Relaxed structures from a DFT study of gaseous CH2FCl; name: chlorofluoromethane

They can include metastable forms and fragments. An ion may have rearranged or come apart. Learned potentials proposed many of the starting structures.

The neutral form of CH2FCl (1 C, 1 Cl, 1 F and 2 H atoms, singlet), relaxed in ωB97X-D3(BJ):
5
pbc="F F F"
C 0.128 0.029 0.031
H 0.914 -0.583 -0.408
H 0.41 1.079 0.102
F -0.153 -0.439 1.281
Cl -1.299 -0.086 -1.005

The cation of CH2FCl (1 C, 1 Cl, 1 F and 2 H atoms, charge +1, doublet), relaxed in ωB97X-D3(BJ):
5
pbc="F F F"
C 0.077 -0.006 0.104
H 0.964 -0.586 -0.249
H 0.425 1.046 0.243
F -0.484 -0.513 1.172
Cl -0.983 0.059 -1.271

The anion of CH2FCl (1 C, 1 Cl, 1 F and 2 H atoms, charge -1, doublet), relaxed in ωB97X-D3(BJ):
5
pbc="F F F"
C -0.279 -0.062 0.618
H 0.093 -0.933 1.148
H -0.1 0.135 -0.44
F -0.388 1.026 1.426
Cl 0.674 -0.166 -2.752
